Relaxed surfaces of CuCoGe2Zr2 (I-42d)

Miller indices refer to the conventional cell with roughly a = 5.9 Å, c = 11.8 Å. A slab's termination, or an adsorbate's site, needn't be the most stable one. Unless it was free, the lattice is the bulk crystal's, which may come from another functional.

A (001) slab (4 Co, 4 Cu, 8 Ge and 8 Zr atoms), relaxed in r2SCAN with the first 10 atoms held:
24
Lattice="5.8955 0 0 0 5.8955 0 0 0 26.7437" pbc="T T F"
Zr 1.474 1.41 11.904
Ge 4.422 1.441 11.904
Ge 1.474 4.454 11.904
Zr 4.422 4.486 11.904
Co 0 0 13.372
Cu 2.948 2.948 13.372
Ge 1.441 1.474 14.84
Zr 4.486 1.474 14.84
Zr 1.41 4.422 14.84
Ge 4.454 4.422 14.84
Cu 0 0 7.763
Ge 1.445 1.448 8.934
Ge 4.451 4.447 8.934
Zr 4.169 1.594 9.023
Zr 1.727 4.301 9.023
Cu 0 2.948 10.421
Co 2.948 0 10.467
Cu 2.948 0 16.319
Co 0 2.948 16.272
Zr 1.38 1.516 17.761
Ge 4.417 1.491 17.805
Ge 1.479 4.405 17.805
Zr 4.516 4.38 17.761
Co 2.948 2.948 18.963

A (100) slab (8 Co, 8 Cu, 16 Ge and 16 Zr atoms), relaxed in r2SCAN:
48
Lattice="5.8955 0 0 0 11.7437 0 0 0 26.791" pbc="T T F"
Cu 2.92 2.954 7.749
Co 3.003 8.748 7.79
Ge 1.502 1.47 8.95
Ge 4.376 4.4 8.938
Ge 1.467 7.375 8.942
Zr 4.592 1.306 9.044
Zr 1.211 4.516 9.016
Zr 4.458 7.312 8.958
Ge 4.416 10.251 8.971
Zr 1.507 10.399 9.002
Cu 2.926 5.86 10.447
Co 2.954 0 10.476
Co 0.011 2.941 10.463
Cu 0.015 8.818 10.468
Zr 1.477 1.47 11.855
Ge 4.425 1.467 11.881
Ge 1.437 4.407 11.915
Zr 4.485 4.403 11.925
Ge 4.429 7.336 11.947
Ge 1.503 10.276 11.922
Zr 4.36 10.277 11.934
Zr 1.478 7.333 11.998
Cu 0.003 0.003 13.4
Cu 2.95 2.932 13.391
Co 0.002 5.872 13.387
Co 2.949 8.807 13.404
Ge 1.482 7.344 14.844
Zr 4.426 7.347 14.793
Ge 1.477 1.469 14.91
Zr 4.425 1.465 14.936
Zr 1.413 4.402 14.857
Ge 4.451 4.403 14.869
Zr 1.537 10.277 14.866
Ge 4.385 10.272 14.876
Co 0.006 2.936 16.315
Cu 2.963 5.861 16.323
Cu 5.874 8.819 16.344
Co 2.959 11.739 16.328
Zr 1.644 1.63 17.747
Ge 4.45 1.466 17.841
Zr 4.455 4.28 17.789
Ge 1.468 4.429 17.82
Ge 4.415 7.305 17.849
Zr 1.51 7.368 17.833
Zr 4.159 10.164 17.775
Ge 1.428 10.28 17.853
Co 0.055 5.932 19.001
Cu 5.867 11.725 19.042

A (001) slab (4 Co, 4 Cu, 8 Ge and 8 Zr atoms), relaxed in r2SCAN with the first 12 atoms held:
24
Lattice="5.8955 0 0 0 5.8955 0 0 0 25.2758" pbc="T T F"
Co 0 0 10.436
Cu 2.948 2.948 10.436
Ge 1.441 1.474 11.904
Zr 4.486 1.474 11.904
Zr 1.41 4.422 11.904
Ge 4.454 4.422 11.904
Cu 2.948 0 13.372
Co 0 2.948 13.372
Zr 1.474 1.538 14.84
Ge 4.422 1.507 14.84
Ge 1.474 4.389 14.84
Zr 4.422 4.358 14.84
Cu 0 2.948 7.542
Co 2.948 0 7.716
Ge 4.439 1.47 8.881
Ge 1.456 4.426 8.881
Zr 1.486 1.36 9.012
Zr 4.409 4.536 9.012
Cu 0 0 16.339
Co 2.948 2.948 16.258
Ge 1.482 1.478 17.793
Zr 4.349 1.569 17.751
Zr 1.546 4.326 17.751
Ge 4.414 4.417 17.793

A (112) slab (8 Co, 8 Cu, 16 Ge and 16 Zr atoms), relaxed in r2SCAN with the first 24 atoms held:
48
Lattice="7.2012 0 0 0 8.3375 0 0 0 26.953" pbc="T T F"
Ge 7.178 0.023 10.937
Ge 3.578 2.061 10.937
Ge 0.004 4.146 10.899
Ge 3.604 6.276 10.899
Co 4.788 0 11.768
Co 1.187 2.084 11.768
Cu 4.788 4.169 11.768
Cu 1.187 6.253 11.768
Zr 2.41 0.045 12.581
Zr 6.011 2.039 12.581
Zr 2.358 4.124 12.655
Zr 5.959 6.298 12.655
Ge 1.191 2.108 14.298
Ge 4.765 4.192 14.336
Ge 1.164 6.23 14.336
Ge 4.792 8.314 14.298
Cu 2.375 0 15.167
Cu 5.975 2.084 15.167
Co 2.375 4.169 15.167
Co 5.975 6.253 15.167
Zr 7.198 4.214 15.98
Zr 3.598 6.208 15.98
Zr 3.545 2.13 16.054
Zr 7.146 8.292 16.054
Ge 6.048 2.176 7.771
Ge 2.325 4.247 7.821
Ge 5.925 6.175 7.821
Ge 2.448 8.246 7.771
Cu 7.194 0.011 8.113
Cu 3.593 2.073 8.113
Co 7.183 4.166 8.401
Co 3.582 6.256 8.401
Zr 4.812 0.01 9.216
Zr 1.211 2.075 9.216
Zr 4.752 4.144 9.181
Zr 1.151 6.278 9.181
Ge 2.376 0.014 17.734
Ge 5.976 2.07 17.734
Ge 2.36 4.155 17.701
Ge 5.961 6.267 17.701
Co 3.577 2.088 18.575
Cu 7.166 4.172 18.639
Cu 3.565 6.25 18.639
Co 7.177 8.334 18.575
Zr 4.813 0.07 19.346
Zr 1.212 2.015 19.346
Zr 4.709 4.072 19.346
Zr 1.108 6.349 19.346

A (101) slab (4 Co, 4 Cu, 8 Ge and 8 Zr atoms), relaxed in r2SCAN with the first 9 atoms held:
24
Lattice="5.8955 0 0 -2.9477 6.5702 0 0 0 24.8791" pbc="T T F"
Co 0 1.301 10.793
Zr -1.474 5.927 11.394
Ge 1.474 5.913 11.422
Cu 2.948 3.925 12.11
Ge 1.441 1.952 12.769
Zr 4.486 1.952 12.769
Cu 0 6.549 13.427
Zr 1.474 4.547 14.143
Ge -1.474 4.561 14.115
Ge 1.525 4.651 7.592
Zr -1.507 4.874 7.668
Cu 2.923 2.653 8.124
Zr 4.558 0.54 8.834
Ge 1.568 0.707 8.856
Co -0.028 5.237 9.52
Ge -1.396 3.245 10.092
Zr 1.443 3.266 10.131
Co -0.035 2.598 14.732
Zr 1.399 0.66 15.361
Ge 4.491 0.588 15.466
Co 2.929 5.164 15.95
Zr -1.288 3.278 16.626
Ge 1.56 3.256 16.728
Cu 2.982 1.284 17.3

A (110) slab (6 Co, 6 Cu, 12 Ge and 12 Zr atoms), relaxed in r2SCAN:
36
Lattice="7.2012 0 0 -2.3747 6.7984 0 0 0 25.5123" pbc="T T F"
Zr 2.386 0.779 7.525
Cu 2.38 3.423 7.541
Ge 0.112 2.45 7.637
Zr 4.897 4.256 7.586
Ge 2.504 5.925 7.555
Co 0.033 0.004 7.697
Cu 3.583 0.019 9.635
Zr 6.021 0.897 9.598
Ge 3.611 2.568 9.613
Co 5.955 3.437 9.594
Ge -1.193 5.933 9.605
Zr 1.176 4.221 9.671
Zr 4.757 4.227 11.65
Cu 7.18 0.013 11.733
Ge 0.005 2.584 11.698
Co 2.399 3.405 11.715
Ge 2.385 5.944 11.742
Zr 2.408 0.903 11.754
Co 3.586 0.006 13.798
Ge 3.573 2.544 13.77
Cu 5.993 3.412 13.779
Zr 1.22 4.302 13.758
Ge -1.183 5.983 13.814
Zr 5.945 0.828 13.862
Zr 2.363 0.822 15.842
Co 7.142 0.037 15.918
Ge -0.005 2.534 15.907
Cu 2.396 3.418 15.878
Zr 4.834 4.297 15.915
Ge 2.424 5.967 15.899
Co -1.154 3.403 17.816
Zr 6.084 0.857 17.926
Ge -1.075 5.85 17.875
Cu 3.567 0.023 17.971
Ge 3.692 2.526 17.957
Zr 1.199 4.178 17.988

A (103) slab (16 Co, 16 Cu, 32 Ge and 32 Zr atoms), relaxed in r2SCAN:
96
Lattice="5.8955 0 0 0 21.2303 0 0 0 28.0446" pbc="T T F"
Ge 1.42 6.92 7.56
Zr 4.193 6.745 7.674
Co 2.957 8.859 8.114
Co 0.017 19.665 8.125
Zr 4.519 10.858 8.335
Zr 1.593 0.286 8.383
Ge 4.539 0.349 8.358
Ge 1.659 10.915 8.45
Cu 0.011 2.422 8.677
Cu 2.935 12.994 8.727
Zr 1.666 4.523 9.104
Ge 1.516 15.017 9.095
Ge 4.488 4.424 9.158
Zr 4.581 15.075 9.154
Cu 2.86 17.114 9.395
Cu 5.884 6.466 9.6
Ge 1.499 19.152 9.915
Zr 4.395 19.235 9.927
Ge 4.42 8.532 9.961
Zr 1.457 8.566 9.965
Co 5.831 10.587 10.35
Co 2.924 0.003 10.361
Ge 1.531 2.039 10.716
Zr 4.379 2.026 10.739
Ge 4.443 12.601 10.714
Zr 1.388 12.622 10.765
Co 5.799 14.664 11.146
Co 2.919 4.055 11.17
Zr 1.478 16.633 11.542
Ge 1.456 6.045 11.619
Ge 4.415 16.683 11.558
Zr 4.402 6.032 11.663
Cu 2.932 8.118 12.034
Cu 5.892 18.73 11.97
Ge 1.422 10.161 12.424
Zr 4.462 10.162 12.406
Zr 1.519 20.785 12.382
Ge 4.386 20.786 12.389
Cu 5.886 1.59 12.792
Cu 2.91 12.191 12.813
Zr 4.37 14.288 13.146
Ge 4.415 3.645 13.198
Zr 1.463 3.673 13.172
Ge 1.437 14.272 13.182
Co 5.883 5.659 13.641
Co 2.92 16.276 13.575
Ge 1.485 18.309 13.98
Zr 4.327 18.324 13.989
Zr 1.379 7.7 14.055
Ge 4.432 7.714 14.065
Co 2.935 20.365 14.404
Co 5.868 9.747 14.469
Ge 1.467 1.148 14.847
Zr 4.41 1.12 14.872
Zr 1.423 11.736 14.898
Ge 4.385 11.751 14.863
Cu 5.858 13.833 15.231
Cu 2.938 3.204 15.252
Zr 1.514 15.862 15.638
Ge 4.369 15.863 15.62
Ge 1.438 5.238 15.655
Zr 4.467 5.239 15.663
Cu 5.88 17.906 16.01
Cu 2.945 7.294 16.075
Zr 1.454 19.992 16.382
Ge 4.403 19.979 16.426
Ge 1.468 9.341 16.487
Zr 4.426 9.391 16.503
Co 5.867 0.738 16.874
Co 2.851 11.36 16.898
Zr 1.431 2.768 17.306
Ge 4.478 2.755 17.329
Ge 1.495 13.423 17.331
Zr 4.336 13.401 17.28
Co 5.872 4.791 17.683
Co 2.883 15.437 17.695
Zr 1.447 6.788 18.117
Ge 4.447 6.872 18.129
Ge 1.472 17.492 18.084
Zr 4.404 17.458 18.079
Cu 2.936 19.558 18.444
Cu 5.807 8.91 18.65
Zr 4.614 0.271 18.941
Ge 1.54 0.369 18.886
Zr 1.633 10.949 18.89
Ge 4.464 11.007 18.95
Cu 5.883 13.03 19.318
Cu 2.959 2.371 19.367
Ge 4.606 15.109 19.594
Ge 1.591 4.445 19.687
Zr 4.541 4.508 19.662
Zr 1.571 15.166 19.709
Co 2.964 6.358 19.919
Co 0.009 17.165 19.931
Zr 1.245 19.279 20.37
Ge 4.368 19.104 20.485

A (102) slab (10 Co, 10 Cu, 20 Ge and 20 Zr atoms), relaxed in r2SCAN:
60
Lattice="5.8955 0 0 0 16.6416 0 0 0 23.411" pbc="T T F"
Cu 5.83 0.025 7.49
Ge 4.49 2.147 7.543
Zr 1.446 2.191 7.537
Zr 1.462 6.24 7.523
Cu 5.875 12.459 7.533
Ge 4.488 14.543 7.547
Ge 4.58 6.241 7.609
Zr 1.579 10.297 7.566
Zr 1.619 14.574 7.568
Co 0.023 4.208 7.704
Co 0.006 8.294 7.73
Ge 4.605 10.359 7.659
Cu 2.911 2.071 9.621
Ge 1.432 4.171 9.647
Ge 1.458 8.317 9.613
Zr 4.38 8.343 9.612
Co 2.877 10.405 9.6
Ge 1.488 12.452 9.57
Zr 4.326 12.481 9.602
Co 2.844 14.56 9.577
Ge 1.455 16.637 9.597
Zr 4.409 16.588 9.637
Zr 4.471 4.153 9.661
Cu 2.904 6.221 9.654
Zr 1.421 14.592 11.62
Zr 1.364 2.063 11.705
Ge 4.413 2.063 11.705
Co 5.878 4.142 11.743
Cu 5.867 8.307 11.734
Zr 1.5 10.384 11.705
Ge 4.367 10.384 11.705
Cu 5.867 12.462 11.677
Ge 4.382 14.571 11.657
Co 5.878 16.626 11.668
Zr 1.421 6.177 11.791
Ge 4.382 6.197 11.754
Cu 2.911 2.056 13.79
Ge 1.455 4.131 13.814
Zr 4.409 4.18 13.774
Co 2.844 6.209 13.834
Ge 1.488 8.317 13.841
Zr 4.326 8.287 13.809
Co 2.877 10.363 13.811
Zr 4.38 12.426 13.799
Ge 1.458 12.451 13.798
Cu 2.904 14.547 13.757
Ge 1.432 16.598 13.764
Zr 4.471 16.615 13.75
Co 0.006 12.474 15.681
Co 0.023 16.56 15.707
Zr 1.619 6.194 15.843
Ge 4.605 10.409 15.752
Zr 1.579 10.472 15.845
Ge 4.58 14.528 15.802
Zr 1.446 1.936 15.874
Ge 4.49 1.98 15.868
Cu 5.83 4.102 15.921
Ge 4.488 6.225 15.864
Cu 5.875 8.31 15.878
Zr 1.462 14.528 15.888

A (111) slab (12 Co, 12 Cu, 24 Ge and 24 Zr atoms), relaxed in r2SCAN with the first 28 atoms held:
72
Lattice="8.3375 0 0 -4.1687 12.4617 0 0 0 26.8501" pbc="T T F"
Zr -0.045 3.468 11.408
Ge -2.108 9.691 11.429
Zr 4.214 3.438 11.493
Ge 2.108 9.676 11.472
Cu 0 11.067 11.941
Co 4.169 11.067 11.941
Zr 6.298 0.004 12.39
Ge 0.023 6.227 12.411
Ge 4.146 6.212 12.454
Zr -2.13 12.435 12.475
Cu -2.084 7.603 12.924
Co 2.084 7.603 12.924
Ge 2.108 2.748 13.437
Ge 6.23 2.763 13.393
Zr 4.124 9.002 13.372
Zr 0.045 8.971 13.457
Cu 0 4.139 13.906
Co 4.169 4.139 13.906
Zr 2.13 5.538 14.354
Zr 6.208 5.507 14.439
Ge -0.023 11.746 14.419
Ge 4.192 11.761 14.375
Co 2.084 0.675 14.888
Cu 6.253 0.675 14.888
Zr 4.124 2.073 15.336
Zr 0.045 2.043 15.422
Ge -2.061 8.281 15.401
Ge 2.061 8.297 15.357
Ge -2.072 11.246 7.848
Ge 2.052 11.36 7.8
Cu -0.006 0.066 8.036
Co -0.024 12.45 8.192
Zr 2.109 1.503 8.557
Zr 6.228 1.57 8.609
Ge 4.241 7.74 8.739
Ge -0.08 7.69 8.827
Cu 2.082 8.965 8.812
Co -2.1 9.006 9.034
Zr -0.001 10.407 9.442
Ge 2.014 4.174 9.466
Zr 4.163 10.4 9.512
Ge 6.3 4.194 9.575
Cu 4.15 5.426 9.698
Co -0.021 5.529 9.94
Zr -2.116 6.85 10.436
Zr 2.083 6.872 10.449
Ge -0.02 0.699 10.491
Ge 4.196 0.728 10.464
Co 6.268 2.05 10.955
Cu 2.082 2.069 11
Co -0.011 9.635 15.856
Cu 4.189 9.667 15.865
Ge 4.185 4.836 16.372
Ge -0.012 4.851 16.375
Zr 2.027 11.054 16.36
Zr -2.03 11.163 16.441
Cu 2.105 6.25 16.903
Co 6.25 6.217 16.855
Ge 2.096 1.429 17.246
Ge 6.265 1.396 17.392
Zr -0.07 7.623 17.356
Zr 4.276 7.585 17.399
Co 0.009 2.739 17.818
Cu 4.175 2.765 17.916
Zr 1.996 4.087 18.248
Zr 6.334 4.177 18.251
Ge 0.147 10.228 18.329
Ge 4.025 10.274 18.347
Co 2.064 11.795 18.66
Zr 4.053 0.38 18.944
Zr 0.116 0.524 18.962
Cu -2.082 10.641 19.061

A (105) slab (20 Co, 20 Cu, 40 Ge and 40 Zr atoms), relaxed in r2SCAN:
120
Lattice="5.8955 0 0 0 31.7306 0 0 0 25.9098" pbc="T T F"
Ge 4.42 7.848 7.603
Zr 1.412 7.692 7.694
Co 2.999 3.381 7.972
Co 0.071 19.232 7.986
Ge 1.414 14.417 8.089
Ge 4.381 30.345 8.053
Zr 4.375 14.234 8.21
Zr 1.409 30.153 8.181
Cu 5.844 9.836 8.278
Cu 3.015 25.747 8.354
Ge 1.528 5.15 8.621
Zr 4.424 5.283 8.629
Zr 1.466 21.019 8.604
Ge 4.539 21.036 8.576
Cu 5.813 0.569 8.726
Cu 2.85 16.375 8.751
Zr 1.514 11.891 9.118
Ge 1.508 27.598 9.069
Zr 4.493 27.837 9.081
Ge 4.466 11.704 9.171
Co 2.898 7.101 9.506
Co 5.891 22.856 9.503
Ge 4.453 2.464 9.648
Zr 1.581 2.466 9.685
Ge 1.489 18.282 9.667
Zr 4.494 18.291 9.694
Co 5.835 13.653 10.036
Co 2.914 29.54 9.983
Ge 4.473 24.807 10.102
Zr 1.507 24.787 10.243
Ge 1.493 9.002 10.254
Zr 4.451 8.959 10.276
Cu 0.012 4.356 10.545
Cu 2.948 20.198 10.523
Ge 1.519 31.452 10.738
Zr 4.376 31.484 10.724
Zr 1.41 15.587 10.755
Ge 4.451 15.565 10.766
Cu 0.001 26.765 10.984
Cu 2.929 10.91 11.064
Ge 4.429 6.295 11.345
Ge 1.49 22.139 11.277
Zr 4.426 22.196 11.284
Zr 1.464 6.332 11.365
Co 2.921 1.616 11.582
Co 5.849 17.471 11.585
Ge 4.396 28.688 11.819
Ge 1.429 12.821 11.878
Zr 4.454 12.817 11.928
Zr 1.527 28.678 11.855
Co 2.923 24.052 12.103
Co 0.009 8.189 12.178
Ge 1.461 3.498 12.44
Zr 1.44 19.321 12.439
Ge 4.389 19.359 12.425
Zr 4.407 3.458 12.452
Cu 0 30.608 12.633
Cu 2.923 14.744 12.678
Ge 1.5 25.948 12.917
Zr 4.361 25.936 12.905
Zr 1.413 10.097 13.005
Ge 4.448 10.085 12.993
Cu 5.871 21.29 13.231
Cu 2.947 5.426 13.277
Zr 1.459 0.845 13.458
Ge 4.408 0.804 13.47
Ge 1.441 16.674 13.485
Zr 4.387 16.712 13.471
Co 2.956 27.845 13.731
Co 5.87 11.982 13.806
Zr 1.507 23.216 13.982
Ge 4.376 23.212 14.032
Ge 1.448 7.345 14.09
Zr 4.474 7.355 14.055
Co 5.869 2.687 14.328
Co 2.901 18.562 14.325
Zr 4.411 29.701 14.544
Zr 1.478 13.837 14.626
Ge 4.437 13.894 14.633
Ge 1.481 29.738 14.565
Cu 5.876 25.123 14.846
Cu 2.949 9.269 14.926
Ge 1.503 20.468 15.144
Zr 1.429 4.549 15.186
Ge 4.467 4.582 15.172
Zr 4.358 20.446 15.155
Cu 0.001 15.835 15.387
Cu 2.96 31.677 15.365
Zr 1.503 27.074 15.634
Zr 4.455 11.247 15.667
Ge 4.44 27.031 15.656
Ge 1.525 11.226 15.808
Co 5.861 6.494 15.926
Co 2.888 22.38 15.874
Zr 4.528 1.837 16.225
Zr 1.547 17.742 16.216
Ge 4.437 17.751 16.242
Ge 1.506 1.838 16.262
Co 2.943 13.178 16.407
Co 5.846 28.932 16.403
Ge 1.519 24.329 16.738
Zr 1.546 8.196 16.829
Ge 4.456 8.436 16.841
Zr 4.462 24.142 16.792
Cu 2.865 3.733 17.184
Cu 5.797 19.659 17.159
Ge 1.591 14.997 17.333
Zr 4.414 15.014 17.306
Zr 1.477 30.75 17.281
Ge 4.476 30.884 17.289
Cu 0.067 10.287 17.556
Cu 2.896 26.198 17.632
Zr 4.357 5.88 17.729
Zr 1.427 21.8 17.7
Ge 4.362 21.616 17.821
Co 0.051 0.921 17.938
Ge 1.433 5.689 17.857
Co 3.019 16.801 17.924
Zr 4.36 28.341 18.216
Ge 1.472 28.185 18.307

A (213) slab (10 Co, 10 Cu, 20 Ge and 20 Zr atoms), relaxed in r2SCAN with the first 22 atoms held:
60
Lattice="7.2012 0 0 2.4133 12.9599 0 0 0 25.8622" pbc="T T F"
Co 6.014 10.949 11.029
Ge 6.018 2.262 11.29
Zr 7.237 8.768 11.279
Cu 0 0 11.576
Zr 3.636 10.692 11.802
Ge 2.39 4.263 11.874
Cu 3.601 2.011 12.123
Ge 5.991 6.23 12.408
Zr 7.185 12.684 12.42
Co 7.201 4.023 12.669
Ge 2.417 8.251 12.918
Zr 1.171 1.822 12.99
Co 3.601 6.034 13.216
Zr 4.824 3.853 13.466
Ge 6.018 10.307 13.477
Cu 7.201 8.046 13.763
Zr 1.223 5.777 13.989
Ge 2.39 12.309 14.06
Cu 3.601 10.057 14.309
Ge 3.578 1.315 14.595
Zr 4.771 7.769 14.606
Co 7.201 12.068 14.856
Cu 8.386 11.771 7.742
Ge 4.769 1.008 7.795
Zr 2.491 9.437 8.247
Ge 1.122 2.96 8.265
Co 2.48 0.944 8.433
Zr 5.865 11.574 8.69
Ge 4.895 4.966 8.801
Co 6.035 2.863 8.902
Zr 7.187 0.62 9.083
Cu 2.449 4.991 9.093
Ge 8.454 7.188 9.099
Zr 3.571 2.687 9.618
Cu 6.026 7.002 9.654
Ge 4.813 9.156 9.674
Zr 7.273 4.731 10.204
Ge 8.37 11.124 10.23
Co 2.426 8.986 10.509
Ge 2.401 0.202 10.754
Zr 3.615 6.724 10.755
Ge 7.18 3.332 15.122
Zr 8.38 9.851 15.149
Co 1.162 1.139 15.401
Ge 3.595 5.35 15.66
Zr 4.827 11.885 15.657
Cu 4.739 3.108 16.006
Zr 5.991 0.839 16.237
Ge 7.221 7.329 16.211
Cu 1.205 5.086 16.551
Zr 2.283 2.748 16.821
Ge 3.579 9.39 16.896
Co 4.837 7.138 17.022
Zr 5.948 4.968 17.255
Ge 7.274 11.282 17.306
Co 8.366 9.06 17.438
Ge 1.167 0.363 17.766
Zr 2.494 6.952 17.771
Cu 4.841 11.264 18.088
Zr 6.097 8.804 18.266
